Relaxed structures from a DFT study of Ti on Si's site at the Lomer edge dislocation in Si (Fd-3m)

They can include metastable forms and reference structures, such as a clean host or a free molecule. Learned potentials proposed many of the starting structures, and made any amorphous part.

The defect in the dipole's cell (Si559Ti), relaxed in r2SCAN:
560
Lattice="19.118 -19.3038 -1.9265 19.1181 19.3038 1.9234 0 0 15.3992" pbc="T T T"
Si 19.187 -17.248 -0.002
Si 21.207 -15.866 -0.002
Si 17.375 -15.843 -0.002
Si 15.892 -11.676 -0.002
Si 19.625 -11.737 -0.002
Si 23.466 -11.732 -0.003
Si 12.117 -11.563 -0.003
Si 25.448 -10.369 -0.003
Si 14.042 -10.297 -0.002
Si 17.783 -10.312 -0.002
Si 21.55 -10.342 -0.003
Si 8.277 -6.471 -0.001
Si 12.119 -6.473 -0.002
Si 15.835 -6.304 -0.001
Si 19.552 -6.17 -0.002
Si 23.411 -6.152 -0.003
Si 27.359 -6.038 -0.003
Si 31.284 -6.047 -0.002
Si 10.198 -5.237 -0.001
Si 6.494 -5.021 -0.001
Si 13.903 -5.023 -0.001
Si 17.59 -4.808 -0.002
Si 21.42 -4.775 -0.002
Si 25.307 -4.728 -0.003
Si 33.34 -4.742 -0.002
Si 29.33 -4.587 -0.003
Si 9.012 -1.24 -0.001
Si 11.397 -1.243 -0.001
Si 5.412 -0.764 0
Si 15.007 -0.758 -0.001
Si 1.538 -0.708 0
Si 18.933 -0.665 -0.001
Si 26.751 -0.746 -0.002
Si 35.901 -0.668 -0.003
Si 31.958 -0.562 -0.003
Si 23.079 -0.335 -0.002
Si 18.845 -18.593 1.924
Si 17.572 -14.486 1.922
Si 21.389 -14.495 1.922
Si 19.526 -13.106 1.922
Si 23.392 -13.135 1.922
Si 15.82 -12.991 1.922
Si 10.19 -9.018 1.921
Si 14.049 -9.011 1.922
Si 17.79 -8.973 1.922
Si 21.555 -8.948 1.92
Si 25.45 -8.933 1.922
Si 29.314 -8.932 1.923
Si 12.123 -7.751 1.922
Si 8.263 -7.747 1.923
Si 15.895 -7.621 1.922
Si 23.474 -7.562 1.919
Si 19.637 -7.547 1.918
Si 27.38 -7.486 1.922
Si 10.202 -3.991 1.924
Si 6.59 -3.719 1.924
Si 13.818 -3.72 1.923
Si 17.418 -3.443 1.917
Si 21.291 -3.356 1.89
Si 25.194 -3.336 1.931
Si 33.471 -3.346 1.924
Si 29.355 -3.155 1.949
Si 8.513 -2.476 1.922
Si 11.893 -2.478 1.924
Si 4.99 -2.098 1.925
Si 15.419 -2.097 1.922
Si 19.233 -2.033 1.912
Si 35.572 -2.022 1.923
Si 23.148 -1.912 1.857
Si 31.575 -1.907 1.929
Si 7.936 1.895 1.924
Si 12.448 1.893 1.923
Si 3.932 2.022 1.924
Si 16.444 2.023 1.922
Si 20.282 2.066 1.916
Si 34.501 2.098 1.921
Si 27.573 2.401 1.895
Si 30.973 2.479 1.927
Si 10.191 3.108 1.924
Si 6.039 3.343 1.924
Si 14.339 3.342 1.924
Si 18.273 3.447 1.926
Si 25.619 3.642 1.903
Si 32.902 3.723 1.922
Si 29.248 3.958 1.902
Si 8.255 7.482 1.924
Si 12.128 7.48 1.924
Si 16.033 7.571 1.925
Si 19.865 7.579 1.927
Si 23.609 7.623 1.923
Si 27.366 7.734 1.918
Si 10.193 8.923 1.924
Si 14.055 8.932 1.925
Si 17.944 8.968 1.925
Si 21.72 8.987 1.923
Si 25.452 9.01 1.922
Si 29.301 9.002 1.92
Si 23.684 12.997 1.923
Si 16.113 13.138 1.924
Si 19.978 13.11 1.924
Si 18.114 14.498 1.924
Si 21.93 14.489 1.923
Si 27.145 -1.967 1.954
Si 23.889 2.104 2.019
Si 22.023 3.547 1.968
Si 19.195 -17.248 3.848
Si 21.212 -15.866 3.848
Si 17.385 -15.841 3.848
Si 15.892 -11.677 3.847
Si 19.625 -11.737 3.846
Si 23.466 -11.732 3.847
Si 12.115 -11.57 3.841
Si 25.447 -10.369 3.846
Si 14.04 -10.301 3.844
Si 17.783 -10.312 3.846
Si 21.55 -10.341 3.845
Si 8.277 -6.472 3.849
Si 12.117 -6.477 3.848
Si 15.835 -6.305 3.846
Si 19.557 -6.163 3.832
Si 23.402 -6.16 3.845
Si 10.198 -5.238 3.848
Si 6.495 -5.021 3.848
Si 13.902 -5.025 3.847
Si 17.59 -4.806 3.841
Si 21.425 -4.761 3.819
Si 25.299 -4.745 3.846
Si 33.34 -4.742 3.849
Si 9.007 -1.243 3.848
Si 11.389 -1.245 3.849
Si 5.411 -0.764 3.85
Si 14.983 -0.765 3.847
Si 1.538 -0.708 3.849
Si 18.858 -0.704 3.844
Si 22.726 -0.67 3.842
Si 35.9 -0.667 3.847
Si 26.674 -0.571 3.839
Si 31.959 -0.548 3.848
Si 7.546 0.544 3.849
Si 12.846 0.544 3.848
Si 3.602 0.668 3.85
Si 16.789 0.67 3.846
Si 20.663 0.722 3.841
Si 34.09 0.765 3.848
Si 30.493 1.237 3.849
Si 10.191 4.57 3.849
Si 6.165 4.741 3.849
Si 14.214 4.739 3.849
Si 25.59 4.984 3.831
Si 33.009 5.023 3.847
Si 29.287 5.211 3.832
Si 8.229 6.034 3.849
Si 12.152 6.033 3.849
Si 23.678 6.305 3.844
Si 27.368 6.447 3.835
Si 31.212 6.453 3.837
Si 21.724 10.323 3.848
Si 25.457 10.295 3.847
Si 14.059 10.366 3.85
Si 19.879 11.744 3.849
Si 23.614 11.683 3.848
Si 22.121 15.845 3.848
Si 18.296 15.868 3.849
Si 20.311 17.252 3.848
Si 31.289 -6.055 3.857
Si 27.358 -6.045 3.851
Si 29.336 -4.605 3.862
Si 24.529 0.761 3.879
Si 28.111 1.227 3.851
Si 18.1 4.815 3.852
Si 21.882 4.87 3.888
Si 16.101 6.17 3.851
Si 19.941 6.233 3.866
Si 17.952 10.354 3.851
Si 16.035 11.738 3.85
Si 12.135 11.812 3.851
Si 18.847 -18.592 5.773
Si 17.576 -14.484 5.773
Si 21.391 -14.494 5.772
Si 19.528 -13.104 5.772
Si 23.392 -13.134 5.772
Si 15.824 -12.989 5.774
Si 10.187 -9.027 5.773
Si 14.046 -9.017 5.772
Si 17.791 -8.97 5.767
Si 21.551 -8.951 5.771
Si 25.447 -8.935 5.772
Si 29.313 -8.933 5.774
Si 12.12 -7.757 5.772
Si 8.265 -7.748 5.774
Si 15.891 -7.623 5.77
Si 23.469 -7.566 5.77
Si 19.638 -7.541 5.761
Si 27.377 -7.49 5.774
Si 10.196 -3.993 5.774
Si 6.586 -3.72 5.774
Si 13.808 -3.724 5.773
Si 17.395 -3.456 5.771
Si 21.221 -3.431 5.77
Si 25.164 -3.349 5.771
Si 33.463 -3.343 5.772
Si 29.318 -3.123 5.772
Si 8.508 -2.477 5.773
Si 11.886 -2.479 5.774
Si 4.987 -2.098 5.774
Si 15.405 -2.099 5.772
Si 19.203 -2.048 5.77
Si 23.061 -2.018 5.771
Si 35.568 -2.02 5.772
Si 27.06 -1.906 5.773
Si 31.566 -1.899 5.773
Si 7.937 1.895 5.774
Si 12.45 1.893 5.773
Si 3.935 2.022 5.774
Si 16.451 2.021 5.772
Si 20.306 2.055 5.772
Si 24.102 2.1 5.789
Si 34.517 2.099 5.772
Si 27.617 2.469 5.773
Si 30.996 2.475 5.771
Si 10.192 3.108 5.774
Si 6.041 3.343 5.774
Si 14.344 3.341 5.774
Si 18.289 3.44 5.773
Si 22.109 3.467 5.776
Si 25.698 3.717 5.778
Si 32.919 3.721 5.772
Si 29.303 3.985 5.771
Si 8.255 7.481 5.774
Si 12.129 7.48 5.774
Si 16.033 7.572 5.776
Si 19.863 7.586 5.787
Si 23.618 7.622 5.77
Si 27.368 7.731 5.763
Si 10.193 8.923 5.774
Si 14.055 8.932 5.775
Si 17.942 8.972 5.781
Si 21.725 8.985 5.771
Si 25.457 9.011 5.772
Si 29.302 8.999 5.765
Si 23.685 12.996 5.772
Si 16.112 13.14 5.774
Si 19.98 13.11 5.774
Si 18.115 14.498 5.774
Si 21.931 14.489 5.773
Si 19.195 -17.248 7.698
Si 21.212 -15.865 7.697
Si 17.386 -15.841 7.698
Si 15.896 -11.671 7.699
Si 19.625 -11.736 7.698
Si 23.465 -11.732 7.697
Si 12.117 -11.568 7.706
Si 25.446 -10.37 7.697
Si 14.042 -10.298 7.702
Si 17.788 -10.303 7.698
Si 21.548 -10.341 7.697
Si 8.275 -6.473 7.699
Si 12.113 -6.478 7.697
Si 15.827 -6.31 7.697
Si 19.535 -6.188 7.697
Si 23.396 -6.167 7.697
Si 27.351 -6.04 7.697
Si 31.277 -6.042 7.697
Si 10.196 -5.239 7.699
Si 6.493 -5.022 7.699
Si 13.897 -5.027 7.698
Si 17.58 -4.813 7.697
Si 21.399 -4.801 7.697
Si 25.289 -4.743 7.697
Si 33.335 -4.739 7.698
Si 29.315 -4.58 7.697
Si 9.005 -1.244 7.698
Si 11.388 -1.246 7.699
Si 5.411 -0.765 7.699
Si 14.98 -0.766 7.698
Si 1.539 -0.708 7.699
Si 18.852 -0.708 7.698
Si 22.725 -0.667 7.698
Si 35.902 -0.666 7.696
Si 26.666 -0.555 7.697
Si 31.96 -0.547 7.697
Si 7.546 0.544 7.699
Si 12.844 0.543 7.698
Si 3.603 0.669 7.699
Si 16.787 0.669 7.698
Si 20.66 0.713 7.698
Si 24.532 0.761 7.698
Si 34.094 0.766 7.697
Si 28.12 1.235 7.697
Si 30.502 1.242 7.698
Si 10.192 4.57 7.699
Si 6.166 4.741 7.699
Si 14.217 4.738 7.699
Si 18.109 4.809 7.698
Si 21.923 4.823 7.699
Si 25.605 5.029 7.698
Si 33.014 5.024 7.698
Si 29.307 5.233 7.697
Si 8.229 6.034 7.698
Si 12.155 6.032 7.698
Si 16.108 6.167 7.698
Si 19.969 6.203 7.698
Si 23.677 6.313 7.698
Si 27.389 6.471 7.698
Si 31.227 6.468 7.697
Si 21.73 10.32 7.698
Si 25.46 10.295 7.698
Si 14.061 10.363 7.702
Si 17.947 10.364 7.699
Si 16.031 11.743 7.7
Si 19.882 11.742 7.698
Si 23.616 11.684 7.697
Si 12.137 11.807 7.705
Si 22.118 15.846 7.698
Si 18.292 15.87 7.698
Si 20.308 17.252 7.698
Si 18.845 -18.593 9.623
Si 17.572 -14.484 9.623
Si 21.389 -14.495 9.623
Si 19.525 -13.104 9.623
Si 23.391 -13.134 9.622
Si 15.822 -12.987 9.623
Si 10.191 -9.018 9.627
Si 14.05 -9.009 9.626
Si 17.792 -8.969 9.629
Si 21.551 -8.95 9.624
Si 25.448 -8.935 9.622
Si 29.314 -8.933 9.62
Si 12.124 -7.75 9.626
Si 8.263 -7.747 9.625
Si 15.895 -7.618 9.627
Si 23.469 -7.566 9.625
Si 19.639 -7.541 9.634
Si 27.378 -7.49 9.62
Si 10.196 -3.993 9.624
Si 6.586 -3.72 9.624
Si 13.808 -3.724 9.623
Si 17.394 -3.457 9.624
Si 21.221 -3.431 9.625
Si 25.164 -3.349 9.623
Si 33.463 -3.342 9.622
Si 29.318 -3.123 9.622
Si 8.508 -2.477 9.624
Si 11.886 -2.479 9.624
Si 4.987 -2.098 9.624
Si 15.405 -2.099 9.623
Si 19.203 -2.048 9.625
Si 23.061 -2.018 9.624
Si 35.568 -2.02 9.621
Si 27.06 -1.906 9.621
Si 31.566 -1.898 9.621
Si 7.937 1.895 9.624
Si 12.45 1.893 9.624
Si 3.935 2.022 9.624
Si 16.451 2.021 9.624
Si 20.306 2.055 9.624
Si 24.102 2.099 9.608
Si 34.517 2.1 9.621
Si 27.616 2.469 9.621
Si 30.996 2.475 9.624
Si 10.192 3.108 9.624
Si 6.041 3.343 9.623
Si 14.344 3.341 9.624
Si 18.289 3.44 9.623
Si 22.109 3.467 9.621
Si 25.698 3.716 9.617
Si 32.919 3.721 9.623
Si 29.303 3.985 9.623
Si 8.254 7.481 9.624
Si 12.129 7.478 9.623
Si 16.036 7.568 9.622
Si 19.864 7.586 9.61
Si 23.618 7.622 9.625
Si 27.369 7.732 9.632
Si 10.193 8.92 9.623
Si 14.058 8.927 9.623
Si 17.943 8.971 9.617
Si 21.726 8.985 9.625
Si 25.457 9.012 9.623
Si 29.303 9 9.629
Si 23.683 12.996 9.623
Si 16.109 13.142 9.624
Si 19.978 13.111 9.623
Si 18.112 14.499 9.623
Si 21.929 14.489 9.623
Si 19.187 -17.248 11.548
Si 21.207 -15.866 11.547
Si 17.375 -15.842 11.548
Si 15.892 -11.676 11.549
Si 19.625 -11.737 11.549
Si 23.466 -11.732 11.547
Si 12.117 -11.563 11.55
Si 25.447 -10.369 11.548
Si 14.043 -10.297 11.549
Si 21.55 -10.341 11.549
Si 8.277 -6.471 11.55
Si 12.119 -6.472 11.55
Si 23.403 -6.16 11.549
Si 31.289 -6.056 11.537
Si 27.359 -6.045 11.543
Si 10.198 -5.237 11.549
Si 6.494 -5.021 11.55
Si 25.299 -4.745 11.548
Si 33.341 -4.744 11.544
Si 29.336 -4.605 11.532
Si 9.007 -1.243 11.548
Si 11.389 -1.245 11.549
Si 5.411 -0.764 11.549
Si 14.983 -0.766 11.549
Si 1.538 -0.708 11.549
Si 35.901 -0.667 11.546
Si 31.959 -0.548 11.546
Si 7.546 0.544 11.549
Si 12.846 0.544 11.549
Si 3.602 0.668 11.549
Si 16.789 0.67 11.55
Si 24.529 0.761 11.517
Si 34.091 0.765 11.545
Si 28.111 1.227 11.543
Si 30.493 1.237 11.546
Si 10.19 4.569 11.549
Si 6.165 4.741 11.549
Si 14.214 4.739 11.548
Si 18.101 4.813 11.545
Si 21.883 4.869 11.51
Si 33.011 5.025 11.546
Si 8.228 6.033 11.549
Si 12.152 6.032 11.549
Si 16.103 6.169 11.547
Si 19.942 6.232 11.531
Si 21.725 10.323 11.548
Si 25.457 10.295 11.548
Si 14.061 10.362 11.544
Si 17.952 10.354 11.546
Si 16.035 11.737 11.547
Si 19.879 11.744 11.548
Si 23.614 11.684 11.548
Si 12.138 11.807 11.542
Si 22.118 15.846 11.548
Si 18.292 15.869 11.548
Si 20.308 17.252 11.548
Si 17.783 -10.312 11.55
Si 15.836 -6.302 11.552
Si 19.557 -6.162 11.563
Si 13.904 -5.022 11.55
Si 17.591 -4.804 11.555
Si 21.426 -4.76 11.576
Si 18.858 -0.704 11.552
Si 22.726 -0.67 11.554
Si 26.674 -0.571 11.556
Si 20.662 0.722 11.554
Si 25.591 4.984 11.564
Si 29.288 5.212 11.562
Si 23.678 6.305 11.551
Si 27.369 6.448 11.56
Si 31.212 6.455 11.556
Si 29.356 -3.156 13.445
Si 27.145 -1.966 13.441
Si 23.891 2.102 13.379
Si 22.024 3.545 13.429
Si 18.845 -18.593 13.473
Si 17.57 -14.486 13.472
Si 21.388 -14.495 13.472
Si 19.524 -13.106 13.472
Si 23.391 -13.135 13.472
Si 15.818 -12.991 13.473
Si 10.19 -9.017 13.474
Si 14.049 -9.01 13.473
Si 17.79 -8.972 13.474
Si 21.555 -8.948 13.474
Si 25.45 -8.933 13.472
Si 29.314 -8.932 13.471
Si 8.262 -7.747 13.474
Si 12.124 -7.75 13.474
Si 15.895 -7.62 13.474
Si 23.475 -7.561 13.475
Si 19.637 -7.546 13.476
Si 27.38 -7.486 13.472
Si 10.202 -3.991 13.474
Si 6.589 -3.719 13.474
Si 13.819 -3.718 13.474
Si 17.419 -3.442 13.479
Si 21.291 -3.356 13.505
Si 25.194 -3.336 13.463
Si 33.472 -3.347 13.47
Si 8.513 -2.476 13.475
Si 11.893 -2.477 13.474
Si 4.99 -2.098 13.474
Si 15.42 -2.095 13.474
Si 19.233 -2.032 13.484
Si 35.572 -2.022 13.471
Si 23.148 -1.912 13.538
Si 31.576 -1.908 13.465
Si 7.936 1.895 13.474
Si 12.448 1.892 13.474
Si 3.932 2.022 13.474
Si 16.444 2.023 13.475
Si 20.283 2.065 13.481
Si 34.502 2.098 13.472
Si 27.574 2.401 13.499
Si 30.974 2.48 13.468
Si 10.191 3.108 13.474
Si 6.039 3.343 13.473
Si 14.339 3.342 13.474
Si 18.274 3.446 13.472
Si 25.619 3.642 13.491
Si 32.903 3.724 13.471
Si 29.249 3.959 13.492
Si 8.255 7.482 13.473
Si 12.128 7.48 13.473
Si 16.033 7.571 13.472
Si 19.865 7.579 13.469
Si 23.609 7.623 13.473
Si 27.366 7.734 13.477
Si 10.193 8.923 13.473
Si 14.055 8.932 13.472
Si 17.944 8.967 13.472
Si 21.72 8.987 13.472
Si 25.452 9.01 13.473
Si 29.301 9.002 13.475
Si 23.684 12.997 13.473
Si 16.114 13.137 13.472
Si 19.978 13.11 13.473
Si 18.114 14.498 13.473
Si 21.93 14.489 13.473
Si 7.547 0.544 15.399
Si 12.858 0.545 15.398
Si 3.602 0.668 15.399
Si 16.822 0.677 15.398
Si 20.773 0.749 15.398
Si 34.088 0.761 15.396
Si 28.134 1.105 15.397
Si 30.525 1.245 15.397
Ti 25.096 1.294 15.4
Si 10.19 4.57 15.398
Si 6.165 4.741 15.398
Si 14.212 4.74 15.398
Si 18.098 4.814 15.398
Si 21.893 4.844 15.398
Si 25.577 4.99 15.397
Si 33.006 5.023 15.396
Si 29.29 5.228 15.397
Si 8.228 6.034 15.398
Si 12.152 6.033 15.398
Si 16.1 6.172 15.398
Si 19.949 6.219 15.398
Si 23.666 6.309 15.397
Si 27.363 6.45 15.397
Si 31.217 6.462 15.396
Si 21.724 10.323 15.397
Si 25.456 10.295 15.398
Si 14.059 10.365 15.398
Si 17.951 10.355 15.398
Si 16.035 11.738 15.398
Si 19.879 11.743 15.398
Si 23.613 11.684 15.397
Si 12.136 11.812 15.397
Si 22.121 15.845 15.398
Si 18.295 15.868 15.398
Si 20.311 17.252 15.398
